Relaxed point defects in BiIBa2 (R-3m)

Each is one defect in a periodic cell, named by the atoms that it adds and removes. Nearby atoms may have rearranged, and its site needn't be the most stable one. Unless it was free, the lattice is the bulk crystal's, which may come from another functional.

One interstitial H atom (Ba24Bi12HI12, charge +1), loosely relaxed in r2SCAN:
49
Lattice="10.2781 0 0 5.1391 8.9011 0 0 0 24.9035" pbc="T T T"
Ba 2.486 1.482 1.786
Ba 7.632 1.487 1.781
Ba 5.066 5.94 1.784
Ba 10.193 5.938 1.791
I 5.081 2.984 4.079
I 10.22 2.984 4.081
I 7.647 7.44 4.081
I 12.793 7.436 4.082
Ba 5.089 0.031 6.384
Ba 10.241 0.035 6.384
Ba 7.666 4.489 6.378
Ba 12.804 4.48 6.386
Bi 2.514 1.505 8.245
Bi 7.652 1.507 8.215
Bi 5.084 5.954 8.224
Bi 10.222 5.952 8.234
Ba 5.085 2.977 10.016
Ba 10.195 2.969 10.024
Ba 7.636 7.421 10.032
Ba 12.784 7.438 10.011
I 5.093 0 12.407
I 10.246 0.001 12.424
I 7.659 4.483 12.436
I 12.8 4.473 12.379
Ba 2.568 1.59 14.589
Ba 5.035 5.908 14.632
Ba 10.34 5.95 14.601
Ba 7.676 1.498 14.657
Bi 5.096 2.969 16.525
Bi 10.229 2.97 16.534
Bi 7.684 7.365 16.537
Bi 12.803 7.419 16.53
H 1.691 0.175 16.626
Ba 5.14 0.018 18.42
Ba 12.787 4.437 18.403
Ba 10.1 0.001 18.482
Ba 7.599 4.359 18.472
I 2.515 1.468 20.629
I 10.21 5.938 20.633
I 7.627 1.483 20.689
I 5.091 5.93 20.653
Ba 10.239 3 23.043
Ba 7.663 7.443 23.034
Ba 5.072 2.991 23.056
Ba 12.785 7.427 23.053
Bi 5.072 0.012 24.846
Bi 10.212 0.013 24.826
Bi 7.645 4.463 24.832
Bi 12.781 4.465 24.856

One interstitial H atom (Ba24Bi12HI12, atomic moments summing to 0.5 μB), relaxed in r2SCAN:
49
Lattice="10.2781 0 0 5.1391 8.9011 0 0 0 24.9035" pbc="T T T"
Ba 2.49 1.478 1.756
Ba 7.63 1.478 1.761
Ba 5.058 5.928 1.756
Ba 10.202 5.928 1.757
I 5.081 2.977 4.071
I 10.222 2.977 4.072
I 7.648 7.424 4.069
I 12.788 7.423 4.071
Ba 5.089 0.02 6.393
Ba 10.235 0.019 6.393
Ba 7.664 4.476 6.397
Ba 12.802 4.473 6.398
Bi 2.508 1.494 8.225
Bi 7.648 1.489 8.216
Bi 5.079 5.945 8.232
Bi 10.219 5.946 8.234
Ba 5.072 2.96 10.053
Ba 10.194 2.961 10.055
Ba 7.633 7.42 10.064
Ba 12.774 7.423 10.057
I 5.06 0.019 12.38
I 10.206 0.025 12.38
I 12.776 4.41 12.354
I 7.635 4.467 12.363
Ba 10.29 5.938 14.648
Ba 4.963 5.951 14.636
Ba 7.63 1.527 14.685
Ba 2.494 1.48 14.787
Bi 7.606 7.233 16.41
Bi 5.072 3.022 16.509
Bi 10.167 3.013 16.51
Bi 12.752 7.464 16.549
H 2.491 0.416 17.247
Ba 4.932 0.03 18.3
Ba 10.272 0.027 18.305
Ba 7.609 4.374 18.402
Ba 12.75 4.445 18.351
I 2.487 1.496 20.712
I 7.619 1.454 20.662
I 10.187 5.95 20.664
I 5.064 5.955 20.667
Ba 5.085 2.983 22.989
Ba 10.217 2.985 22.987
Ba 7.653 7.434 22.996
Ba 12.79 7.434 22.981
Bi 5.075 0.006 24.827
Bi 10.207 0.007 24.824
Bi 7.641 4.455 24.827
Bi 12.78 4.456 24.819

One interstitial H atom (Ba50Bi25HI25, charge -1), relaxed in r2SCAN:
101
Lattice="-12.8476 -7.4176 8.3012 0 14.8352 8.3012 -12.8476 7.4176 -8.3012" pbc="T T T"
I -15.413 5.941 -4.152
I -10.277 5.927 -4.133
I -12.856 10.387 -4.138
Ba -20.555 2.968 -1.813
Ba -15.406 2.97 -1.821
Ba -10.253 2.964 -1.816
Ba -5.13 3.013 -1.827
Ba -17.972 7.419 -1.83
Ba -12.845 7.42 -1.827
Ba -7.672 7.438 -1.779
Ba -15.406 11.884 -1.818
Ba -10.236 11.888 -1.78
Ba -12.794 16.304 -1.826
Bi -20.538 -0.012 0.032
Bi -15.408 0.017 0.011
Bi -10.28 -0.004 0.039
Bi -23.121 4.472 0.03
Bi -17.974 4.455 0.018
Bi -12.842 4.452 0.016
Bi -7.697 4.461 0.036
Bi -20.523 8.896 0.008
Bi -15.411 8.9 0.015
Bi -10.291 8.891 0.004
Bi -17.988 13.344 0.034
Bi -12.827 13.35 0.032
Bi -2.565 4.473 0.054
Bi -5.114 8.943 0.097
Bi -7.655 13.352 0.095
Bi -10.247 17.785 0.051
Ba -23.17 1.46 1.802
Ba -17.98 1.484 1.848
Ba -7.661 1.459 1.824
Ba -2.567 1.455 1.793
Ba -20.548 5.938 1.85
Ba -10.275 5.93 1.849
Ba -12.847 10.381 1.85
Ba -15.411 14.877 1.816
Ba -12.863 19.292 1.784
Ba -12.844 1.485 1.856
Ba -15.411 5.936 1.863
Ba -5.13 5.948 1.902
Ba -17.976 10.382 1.86
Ba -7.74 10.367 1.87
Ba -10.254 14.827 1.902
I -15.404 2.935 4.145
I -20.576 2.951 4.144
I -10.23 2.95 4.138
I -18.013 7.446 4.15
I -12.803 7.438 4.142
I -15.409 11.903 4.144
I -7.696 -1.475 4.167
I -17.984 -1.436 4.204
I -12.827 -1.43 4.188
I -5.129 2.97 4.161
I -23.068 7.389 4.205
I -7.739 7.383 4.195
I -2.562 7.435 4.19
I -5.406 11.713 4.228
I -20.488 11.848 4.197
I -10.323 11.857 4.195
I -17.981 16.326 4.163
I -12.838 16.321 4.163
I -7.689 16.308 4.184
Ba -2.562 13.357 6.129
Ba -18.038 4.424 6.449
Ba -12.839 -4.405 6.478
Ba -10.282 0.041 6.512
Ba -12.773 4.424 6.456
Ba -7.725 4.466 6.518
Ba -20.498 8.879 6.549
Ba -5.169 8.88 6.478
Ba -15.403 8.975 6.453
Ba -23.083 13.328 6.478
Ba -17.966 13.307 6.525
Ba -12.838 13.322 6.52
Ba -7.736 13.336 6.478
Ba -15.404 0.057 6.576
Ba -10.312 8.882 6.559
Bi -15.411 5.935 7.981
Bi -2.562 10.408 8.213
Bi -5.11 14.825 8.217
Bi -12.855 1.527 8.398
Bi -10.31 5.93 8.397
Bi -17.948 10.338 8.4
Bi -12.867 10.351 8.4
Bi -7.721 10.376 8.356
Ba -5.112 11.882 10.09
Ba -12.854 -1.468 10.198
Ba -10.238 2.943 10.177
Ba -7.718 7.411 10.198
Ba -20.534 11.838 10.195
Ba -15.414 11.906 10.186
Ba -10.286 11.852 10.199
Ba -15.416 3.284 10.259
Ba -17.708 7.254 10.262
Ba -13.121 7.255 10.257
H -15.425 5.916 11.556
I -12.569 4.299 12.542
I -10.282 8.895 12.482
I -15.414 9.21 12.532
Bi -12.872 7.401 16.512
